Relaxed point defects in Sc2ZnSe4 (P63mc)

Each is one defect in a periodic cell, named by the atoms that it adds and removes. Nearby atoms may have rearranged, and its site needn't be the most stable one. Unless it was free, the lattice is the bulk crystal's, which may come from another functional.

One Se vacancy (Sc24Se47Zn12), relaxed in r2SCAN+rVV10:
83
Lattice="0 0 12.6591 11.6106 6.7034 0 -11.6106 6.7034 0" pbc="T T T"
Zn -3.854 2.226 0.814
Zn 3.87 2.234 0.823
Zn 0.015 8.927 0.814
Se 1.833 3.41 1.545
Se -1.849 3.42 1.572
Se -7.689 6.608 1.613
Se -0.017 6.594 1.572
Se 7.742 6.584 1.564
Se -5.697 10.057 1.613
Se -2.014 10.104 1.567
Se 2.039 10.112 1.564
Se 5.723 10.098 1.567
Se -3.882 6.71 1.773
Se 3.877 6.701 1.766
Se 0.005 13.401 1.766
Sc -0.007 2.26 3.178
Sc -5.756 5.507 3.205
Sc -9.639 5.581 3.191
Sc 1.909 5.579 3.178
Sc 5.828 5.556 3.191
Sc 9.665 5.58 3.207
Sc -3.778 8.933 3.205
Sc 3.869 8.949 3.207
Sc -1.945 5.591 3.259
Se -1.923 1.115 4.689
Se 1.962 1.133 4.673
Se 3.869 4.437 4.673
Se -7.718 4.496 4.706
Se -3.877 4.504 4.729
Se 0.011 4.462 4.699
Se -1.969 7.808 4.729
Se 1.942 7.81 4.689
Se 5.806 7.8 4.679
Se -3.883 11.138 4.706
Se 0.017 11.181 4.679
Zn -4.525 7.081 5.451
Zn -11.589 6.707 5.722
Zn 3.877 6.682 5.722
Sc -3.882 2.277 6.213
Sc -0.044 8.926 6.213
Sc 3.747 2.305 6.328
Zn -0.054 4.5 7.152
Zn 7.734 4.498 7.173
Zn 3.841 11.163 7.173
Se -2.041 3.293 7.889
Se 1.984 3.323 7.934
Se 5.69 3.296 7.856
Se -7.751 6.829 7.856
Se -0.002 6.823 7.889
Se 7.73 6.836 7.884
Se -1.85 10.023 7.884
Se 1.814 9.997 7.884
Se 5.875 9.997 7.884
Se -3.914 6.728 7.951
Se -0.003 0.005 8.102
Se 3.864 6.702 8.102
Sc -3.893 4.509 9.456
Sc 3.879 4.459 9.548
Sc -9.663 7.817 9.548
Sc -5.798 7.815 9.484
Sc -1.982 7.82 9.456
Sc 1.905 7.84 9.526
Sc 5.819 7.843 9.527
Sc 9.643 7.836 9.526
Sc -0.013 11.148 9.527
Se -0.005 2.24 11.012
Se -3.878 2.275 11.01
Se -5.819 5.593 10.997
Se -1.957 5.598 10.981
Se 1.927 5.587 11.012
Se 5.809 5.588 11.023
Se 9.663 5.588 11.022
Se -7.726 8.929 11.022
Se -3.883 8.945 10.997
Se -0.04 8.923 11.01
Se 3.862 8.947 11.022
Se 1.935 12.284 11.023
Zn -0.01 0.005 12.046
Zn -3.883 6.71 12.041
Zn 3.86 6.708 12.046
Sc -7.73 4.482 12.59
Sc -0.026 4.483 12.575
Sc -3.877 11.155 12.59
